Relaxed structures: P-6m2 MoP(10-10) on P212121 BaSiO3(001)

10 cells of MoP(10-10) on 4 of BaSiO3(001), with [1-213] along [100]; the film is strained by +1.1% and −1.8% in the plane and +0.1% along its normal. The learned potential PET-MAD placed the film on the substrate, for up to three pairs of terminations. DFT then relaxed up to 6 Å on each side of the interface, with the rest of the substrate held and the rest of the film rigid, and the same atoms of each slab alone.

The interface (24 Ba, 50 Mo, 72 O, 50 P and 24 Si atoms), relaxed in r2SCAN+rVV10:
220
Lattice="4.5694 0 0 0 22.3061 0 0 0 44.8" pbc="T T F"
O 3.473 2.272 6.899
O 3.473 7.848 6.899
O 3.473 13.425 6.899
O 3.473 19.001 6.899
Ba 1.258 3.793 7.19
Ba 1.258 9.37 7.19
Ba 1.258 14.946 7.19
Ba 1.258 20.523 7.19
O 3.467 5.154 7.686
O 3.467 10.731 7.686
O 3.467 16.308 7.686
O 3.467 21.884 7.686
Si 3.771 1.128 7.956
Si 3.771 6.704 7.956
Si 3.771 12.281 7.956
Si 3.771 17.857 7.956
O 0.84 1.173 8.337
O 0.84 6.749 8.337
O 0.84 12.326 8.337
O 0.84 17.902 8.337
O 3.126 1.515 9.466
O 3.126 7.092 9.466
O 3.126 12.668 9.466
O 3.126 18.245 9.466
Si 1.502 1.656 9.784
Si 1.502 7.233 9.784
Si 1.502 12.809 9.784
Si 1.502 18.386 9.784
O 1.205 3.227 9.974
O 1.205 8.803 9.974
O 1.205 14.38 9.974
O 1.205 19.956 9.974
Ba 3.545 4.535 10.64
Ba 3.545 10.111 10.64
Ba 3.545 15.688 10.64
Ba 3.545 21.264 10.64
O 1.159 0.664 10.989
O 1.159 6.241 10.989
O 1.159 11.817 10.989
O 1.159 17.394 10.989
O 3.412 3.43 13.023
O 3.412 9.006 13.023
O 3.412 14.583 13.023
O 3.412 20.159 13.023
Ba 1.054 1.756 13.346
Ba 1.054 7.333 13.346
Ba 1.054 12.909 13.346
Ba 1.054 18.486 13.346
O 3.398 0.448 13.934
O 3.398 6.024 13.934
O 3.398 11.601 13.934
O 3.398 17.177 13.934
Si 3.098 4.471 14.197
Si 3.098 10.048 14.197
Si 3.098 15.624 14.197
Si 3.098 21.201 14.197
O 1.476 4.358 14.566
O 1.476 9.934 14.566
O 1.476 15.511 14.566
O 1.476 21.087 14.566
O 3.761 4.007 15.655
O 3.761 9.584 15.655
O 3.761 15.16 15.655
O 3.761 20.737 15.655
Si 0.814 3.893 16.024
Si 0.814 9.47 16.024
Si 0.814 15.046 16.024
Si 0.814 20.623 16.024
O 1.114 2.341 16.287
O 1.114 7.917 16.287
O 1.114 13.494 16.287
O 1.114 19.07 16.287
Ba 3.339 1.032 16.875
Ba 3.339 6.609 16.875
Ba 3.339 12.185 16.875
Ba 3.339 17.762 16.875
O 1.127 4.935 17.198
O 1.127 10.512 17.198
O 1.127 16.088 17.198
O 1.127 21.665 17.198
O 3.512 18.956 19.139
O 3.497 2.161 19.177
O 3.507 7.847 19.214
Ba 1.264 3.791 19.493
Ba 1.257 9.37 19.562
Ba 1.256 15.028 19.624
Ba 1.276 20.628 19.551
O 3.562 13.219 19.717
O 3.483 5.179 19.806
O 3.496 16.368 20.054
O 3.501 21.881 20.115
Si 3.827 1.124 20.346
Si 3.819 6.664 20.253
Si 3.821 17.926 20.31
O 3.417 10.626 20.504
O 0.892 1.208 20.646
O 0.88 6.727 20.592
O 0.871 17.984 20.685
Si 3.747 12.146 20.888
O 0.73 12.055 21.506
O 3.173 1.605 21.799
O 3.168 6.992 21.758
O 3.157 18.402 21.76
Si 1.527 1.674 22.129
Si 1.525 7.071 22.092
Si 1.528 18.503 22.147
O 1.216 3.236 22.294
O 1.276 8.659 22.315
O 3.036 12.549 22.369
O 1.245 14.535 22.377
O 1.205 20.046 22.351
Si 1.481 12.992 22.628
Ba 3.571 4.404 23.048
Ba 3.603 9.586 22.983
Ba 3.612 15.984 22.98
Ba 3.566 21.374 23.053
O 1.199 0.601 23.242
O 1.161 6.021 23.201
O 1.256 17.401 23.262
O 1.077 12.49 24.174
P 1.09 12.703 25.805
P 3.367 1.572 25.917
P 1.081 3.804 25.938
P 1.07 8.284 25.938
P 3.361 14.93 25.93
P 3.371 19.406 25.909
P 3.36 6.044 25.956
P 3.34 10.498 25.964
P 1.071 17.151 25.989
P 1.08 21.63 25.983
Mo 1.078 1.569 26.987
Mo 3.365 3.802 27.001
Mo 1.073 6.041 26.992
Mo 3.36 8.274 27.004
Mo 1.061 10.498 26.983
Mo 3.365 12.719 26.973
Mo 1.088 14.938 26.966
Mo 3.36 17.168 26.997
Mo 1.087 19.396 26.989
Mo 3.367 21.643 27.004
P 4.505 0.455 28.806
P 2.222 2.686 28.803
P 4.506 4.919 28.806
P 2.217 7.153 28.807
P 4.496 9.382 28.814
P 2.217 11.616 28.795
P 4.509 13.831 28.79
P 2.224 16.062 28.805
P 4.502 18.292 28.804
P 2.222 20.526 28.808
Mo 2.22 0.456 29.741
Mo 4.507 2.686 29.74
Mo 2.22 4.919 29.74
Mo 4.504 7.149 29.742
Mo 2.214 9.385 29.743
Mo 4.504 11.608 29.741
Mo 2.221 13.838 29.738
Mo 4.508 16.061 29.741
Mo 2.219 18.297 29.74
Mo 4.506 20.527 29.741
P 3.362 1.57 31.599
P 1.078 3.8 31.599
P 3.362 6.031 31.599
P 1.078 8.262 31.599
P 3.362 10.492 31.599
P 1.078 12.723 31.599
P 3.362 14.953 31.599
P 1.078 17.184 31.599
P 3.362 19.415 31.599
P 1.078 21.645 31.599
Mo 1.078 1.571 32.54
Mo 3.362 3.801 32.54
Mo 1.078 6.032 32.54
Mo 3.362 8.262 32.54
Mo 1.078 10.493 32.54
Mo 3.362 12.724 32.54
Mo 1.078 14.954 32.54
Mo 3.362 17.185 32.54
Mo 1.078 19.416 32.54
Mo 3.362 21.646 32.54
P 4.504 0.454 34.403
P 2.219 2.684 34.403
P 4.504 4.915 34.403
P 2.219 7.146 34.403
P 4.504 9.376 34.403
P 2.219 11.607 34.403
P 4.504 13.837 34.403
P 2.219 16.068 34.403
P 4.504 18.299 34.403
P 2.219 20.529 34.403
Mo 2.221 0.453 35.335
Mo 4.506 2.684 35.335
Mo 2.221 4.914 35.335
Mo 4.506 7.145 35.335
Mo 2.221 9.376 35.335
Mo 4.506 11.606 35.335
Mo 2.221 13.837 35.335
Mo 4.506 16.067 35.335
Mo 2.221 18.298 35.335
Mo 4.506 20.529 35.335
P 3.365 1.566 37.236
P 1.081 3.796 37.236
P 3.365 6.027 37.236
P 1.081 8.258 37.236
P 3.365 10.488 37.236
P 1.081 12.719 37.236
P 3.365 14.95 37.236
P 1.081 17.18 37.236
P 3.365 19.411 37.236
P 1.081 21.641 37.236
Mo 1.081 1.566 37.954
Mo 3.366 3.797 37.954
Mo 1.081 6.028 37.954
Mo 3.366 8.258 37.954
Mo 1.081 10.489 37.954
Mo 3.366 12.72 37.954
Mo 1.081 14.95 37.954
Mo 3.366 17.181 37.954
Mo 1.081 19.411 37.954
Mo 3.366 21.642 37.954

The strained slab of P-6m2 MoP(10-10) alone (50 Mo and 50 P atoms), relaxed in r2SCAN+rVV10:
100
Lattice="4.5694 0 0 0 22.3061 0 0 0 25.6" pbc="T T F"
P 3.377 1.623 6.766
P 1.092 3.854 6.766
P 3.377 6.085 6.766
P 1.092 8.315 6.766
P 3.377 10.546 6.766
P 1.092 12.776 6.766
P 3.377 15.007 6.766
P 1.092 17.238 6.766
P 3.377 19.468 6.766
P 1.092 21.699 6.766
Mo 1.093 1.623 7.815
Mo 3.377 3.854 7.815
Mo 1.093 6.085 7.815
Mo 3.377 8.315 7.815
Mo 1.093 10.546 7.815
Mo 3.377 12.776 7.815
Mo 1.093 15.007 7.815
Mo 3.377 17.238 7.815
Mo 1.093 19.468 7.815
Mo 3.377 21.699 7.815
P 4.52 0.508 9.626
P 2.235 2.739 9.626
P 4.52 4.969 9.626
P 2.235 7.2 9.626
P 4.52 9.43 9.626
P 2.235 11.661 9.626
P 4.52 13.891 9.626
P 2.235 16.122 9.626
P 4.52 18.353 9.626
P 2.235 20.583 9.626
Mo 2.235 0.508 10.563
Mo 4.52 2.739 10.563
Mo 2.235 4.969 10.563
Mo 4.52 7.2 10.563
Mo 2.235 9.43 10.563
Mo 4.52 11.661 10.563
Mo 2.235 13.891 10.563
Mo 4.52 16.122 10.563
Mo 2.235 18.353 10.563
Mo 4.52 20.583 10.563
P 3.377 1.623 12.422
P 1.093 3.854 12.422
P 3.377 6.084 12.422
P 1.093 8.315 12.422
P 3.377 10.545 12.422
P 1.093 12.776 12.422
P 3.377 15.007 12.422
P 1.093 17.237 12.422
P 3.377 19.468 12.422
P 1.093 21.698 12.422
Mo 1.093 1.624 13.363
Mo 3.377 3.854 13.363
Mo 1.093 6.085 13.363
Mo 3.377 8.316 13.363
Mo 1.093 10.546 13.363
Mo 3.377 12.777 13.363
Mo 1.093 15.007 13.363
Mo 3.377 17.238 13.363
Mo 1.093 19.469 13.363
Mo 3.377 21.699 13.363
P 4.519 0.507 15.225
P 2.234 2.738 15.225
P 4.519 4.968 15.225
P 2.234 7.199 15.225
P 4.519 9.429 15.225
P 2.234 11.66 15.225
P 4.519 13.891 15.225
P 2.234 16.121 15.225
P 4.519 18.352 15.225
P 2.234 20.582 15.225
Mo 2.236 0.506 16.157
Mo 4.521 2.737 16.157
Mo 2.236 4.968 16.157
Mo 4.521 7.198 16.157
Mo 2.236 9.429 16.157
Mo 4.521 11.659 16.157
Mo 2.236 13.89 16.157
Mo 4.521 16.121 16.157
Mo 2.236 18.351 16.157
Mo 4.521 20.582 16.157
P 3.38 1.619 18.058
P 1.096 3.85 18.058
P 3.38 6.08 18.058
P 1.096 8.311 18.058
P 3.38 10.541 18.058
P 1.096 12.772 18.058
P 3.38 15.003 18.058
P 1.096 17.233 18.058
P 3.38 19.464 18.058
P 1.096 21.695 18.058
Mo 1.096 1.62 18.776
Mo 3.381 3.85 18.776
Mo 1.096 6.081 18.776
Mo 3.381 8.311 18.776
Mo 1.096 10.542 18.776
Mo 3.381 12.773 18.776
Mo 1.096 15.003 18.776
Mo 3.381 17.234 18.776
Mo 1.096 19.465 18.776
Mo 3.381 21.695 18.776
